Relaxed structures from a DFT study of these cases:
- interstitial S in Rh (Fm-3m)
- a neutral Rh vacancy in Rh (Fm-3m)
- S trapped at a vacancy in Rh (Fm-3m)
- S migration by the interstitial mechanism in Rh (Fm-3m)

They can include metastable forms, forms that only their symmetry keeps from distorting, and reference structures, such as a clean host or a free molecule. Many lattices were held, and may come from another functional. Learned potentials proposed many of the starting structures, and made any amorphous part.

A supercell (108 Rh and 1 S atoms), relaxed in r2SCAN:
109
Lattice="0 -11.4166 0 -11.4166 0 0 0 0 -11.4166" pbc="T T T"
Rh -3.806 -3.807 -11.415
S -9.512 -9.513 -9.513
Rh -7.368 -9.515 -9.513
Rh -3.805 -9.514 -9.513
Rh -0.24 -9.515 -9.514
Rh -5.677 -7.573 -9.514
Rh -1.933 -7.573 -9.514
Rh -9.514 -7.369 -9.513
Rh -7.572 -5.678 -9.514
Rh -3.805 -5.702 -9.514
Rh -0.04 -5.677 -9.514
Rh -9.513 -3.806 -9.514
Rh -5.701 -3.806 -9.514
Rh -1.91 -3.806 -9.514
Rh -7.572 -1.934 -9.514
Rh -3.805 -1.911 -9.514
Rh -0.039 -1.935 -9.514
Rh -9.514 -0.241 -9.514
Rh -5.676 -0.04 -9.514
Rh -1.934 -0.04 -9.514
Rh -5.677 -9.514 -7.572
Rh -1.933 -9.515 -7.572
Rh -7.58 -7.581 -7.58
Rh -3.805 -7.602 -7.601
Rh -0.03 -7.582 -7.581
Rh -9.514 -5.678 -7.572
Rh -5.697 -5.698 -7.603
Rh -1.914 -5.698 -7.603
Rh -7.601 -3.806 -7.601
Rh -3.805 -3.806 -7.613
Rh -0.011 -3.806 -7.601
Rh -9.514 -1.934 -7.572
Rh -5.697 -1.914 -7.603
Rh -1.914 -1.914 -7.604
Rh -7.581 -0.031 -7.581
Rh -3.805 -0.011 -7.601
Rh -0.03 -0.031 -7.58
Rh -9.514 -9.515 -7.369
Rh -7.572 -9.514 -5.677
Rh -3.805 -9.515 -5.701
Rh -0.039 -9.514 -5.676
Rh -9.514 -7.573 -5.677
Rh -5.697 -7.604 -5.697
Rh -1.914 -7.604 -5.697
Rh -7.603 -5.698 -5.697
Rh -3.805 -5.704 -5.703
Rh -0.007 -5.699 -5.698
Rh -9.514 -3.806 -5.701
Rh -5.703 -3.806 -5.703
Rh -1.908 -3.807 -5.703
Rh -7.603 -1.915 -5.697
Rh -3.806 -1.909 -5.703
Rh -0.007 -1.915 -5.697
Rh -9.513 -0.04 -5.676
Rh -5.698 -0.008 -5.698
Rh -1.914 -0.008 -5.697
Rh -9.513 -9.514 -3.805
Rh -5.701 -9.515 -3.806
Rh -1.91 -9.514 -3.805
Rh -7.601 -7.602 -3.805
Rh -3.805 -7.614 -3.805
Rh -0.011 -7.601 -3.805
Rh -9.514 -5.702 -3.806
Rh -5.703 -5.704 -3.805
Rh -1.907 -5.704 -3.806
Rh -11.415 -3.807 -3.806
Rh -7.613 -3.806 -3.805
Rh -3.805 -3.806 -3.805
Rh -9.514 -1.911 -3.805
Rh -5.703 -1.908 -3.806
Rh -1.908 -1.909 -3.806
Rh -7.601 -0.011 -3.805
Rh -3.806 0.001 -3.806
Rh -0.01 -0.011 -3.806
Rh -7.572 -9.515 -1.933
Rh -3.805 -9.514 -1.91
Rh -0.039 -9.514 -1.934
Rh -9.514 -7.573 -1.934
Rh -5.697 -7.604 -1.914
Rh -1.914 -7.605 -1.914
Rh -7.603 -5.698 -1.914
Rh -3.806 -5.704 -1.908
Rh -0.007 -5.698 -1.914
Rh -9.514 -3.806 -1.911
Rh -5.703 -3.806 -1.908
Rh -1.908 -3.806 -1.908
Rh -7.604 -1.914 -1.914
Rh -3.805 -1.909 -1.908
Rh -0.008 -1.915 -1.914
Rh -9.514 -0.04 -1.934
Rh -5.697 -0.008 -1.914
Rh -1.914 -0.009 -1.914
Rh -9.514 -9.515 -0.241
Rh -5.676 -9.514 -0.04
Rh -1.934 -9.514 -0.039
Rh -7.581 -7.582 -0.03
Rh -3.805 -7.601 -0.011
Rh -0.03 -7.581 -0.03
Rh -9.513 -5.677 -0.04
Rh -5.698 -5.699 -0.007
Rh -1.914 -5.698 -0.008
Rh -7.601 -3.806 -0.011
Rh -0.01 -3.806 -0.011
Rh -9.514 -1.935 -0.04
Rh -5.697 -1.915 -0.008
Rh -1.914 -1.915 -0.008
Rh -7.58 -0.031 -0.03
Rh -3.805 -0.011 -0.011
Rh -0.031 -0.032 -0.031

A supercell (107 Rh and 1 S atoms), relaxed in r2SCAN:
108
Lattice="0 -11.4166 0 -11.4166 0 0 0 0 -11.4166" pbc="T T T"
Rh -7.612 -9.511 -9.515
Rh -3.805 -9.511 -9.515
Rh 0 -9.507 -9.493
Rh -9.506 -7.602 -9.506
Rh -5.708 -7.613 -9.514
Rh -1.911 -7.602 -9.506
Rh -7.61 -5.71 -9.511
Rh -3.807 -5.71 -9.511
Rh 0 -5.709 -9.513
Rh -9.511 -3.806 -9.511
Rh -5.708 -3.806 -9.507
Rh -1.906 -3.806 -9.511
Rh -7.611 -1.907 -9.51
Rh -3.806 -1.906 -9.51
Rh 0 -1.918 -9.513
Rh -9.506 -0.03 -9.506
Rh -5.708 -0.001 -9.514
Rh -1.91 -0.03 -9.507
Rh -9.515 -9.511 -7.612
Rh -5.708 -9.513 -7.613
Rh -1.902 -9.511 -7.612
Rh -7.609 -7.613 -7.609
Rh -3.808 -7.613 -7.609
Rh 0 -7.595 -7.597
Rh -9.511 -5.71 -7.61
Rh -5.708 -5.71 -7.609
Rh -1.906 -5.71 -7.61
Rh -7.609 -3.807 -7.609
Rh -3.807 -3.807 -7.61
Rh 0 -3.811 -7.606
Rh -9.51 -1.907 -7.611
Rh -5.708 -1.906 -7.609
Rh -1.907 -1.906 -7.611
Rh -7.605 0.001 -7.605
Rh -3.812 0.001 -7.605
Rh 0 -0.017 -7.618
Rh -5.708 -11.411 -5.708
Rh -7.613 -9.513 -5.709
Rh -3.804 -9.513 -5.708
Rh 0 -9.518 -5.708
Rh -9.514 -7.613 -5.708
Rh -5.708 -7.611 -5.709
Rh -1.903 -7.613 -5.708
Rh -7.609 -5.71 -5.708
Rh -3.807 -5.71 -5.709
Rh 0 -5.686 -5.708
Rh -9.507 -3.806 -5.708
Rh -5.708 -3.808 -5.708
Rh -1.909 -3.806 -5.709
Rh -7.609 -1.906 -5.708
Rh -3.808 -1.906 -5.708
Rh 0 -1.903 -5.708
Rh -9.514 -0.001 -5.708
Rh -1.903 0 -5.709
Rh -9.515 -9.511 -3.805
Rh -5.708 -9.513 -3.804
Rh -1.902 -9.511 -3.805
Rh -7.609 -7.613 -3.808
Rh -3.807 -7.613 -3.808
Rh 0 -7.595 -3.82
Rh -9.511 -5.71 -3.807
Rh -5.708 -5.71 -3.807
Rh -1.906 -5.71 -3.807
Rh -7.609 -3.807 -3.807
Rh -3.807 -3.807 -3.807
Rh 0 -3.811 -3.811
Rh -9.51 -1.907 -3.806
Rh -5.708 -1.906 -3.808
Rh -1.907 -1.906 -3.806
Rh -7.605 0.001 -3.812
Rh -3.812 0.001 -3.812
Rh 0 -0.017 -3.799
Rh -7.612 -9.511 -1.902
Rh -3.805 -9.511 -1.902
Rh 0 -9.508 -1.924
Rh -9.506 -7.602 -1.911
Rh -5.708 -7.613 -1.903
Rh -1.911 -7.602 -1.911
Rh -7.61 -5.71 -1.906
Rh -3.807 -5.71 -1.906
Rh 0 -5.709 -1.903
Rh -9.511 -3.806 -1.905
Rh -5.708 -3.806 -1.91
Rh -1.905 -3.806 -1.906
Rh -7.611 -1.907 -1.907
Rh -3.806 -1.907 -1.907
Rh 0 -1.918 -1.904
Rh -9.506 -0.03 -1.911
Rh -5.708 -0.001 -1.903
Rh -1.91 -0.03 -1.91
S -0.003 -10.892 0
Rh -9.492 -9.508 0
Rh -5.708 -9.518 0
Rh -1.925 -9.507 0
Rh -7.596 -7.596 0
Rh -3.82 -7.595 0
Rh 0 -7.585 0
Rh -9.514 -5.709 0
Rh -5.708 -5.686 0
Rh -1.903 -5.709 0
Rh -7.606 -3.811 0
Rh -3.811 -3.811 0
Rh 0 -3.792 0
Rh -9.512 -1.918 0
Rh -5.708 -1.903 0
Rh -1.904 -1.918 0
Rh -7.617 -0.017 0
Rh -3.8 -0.017 0
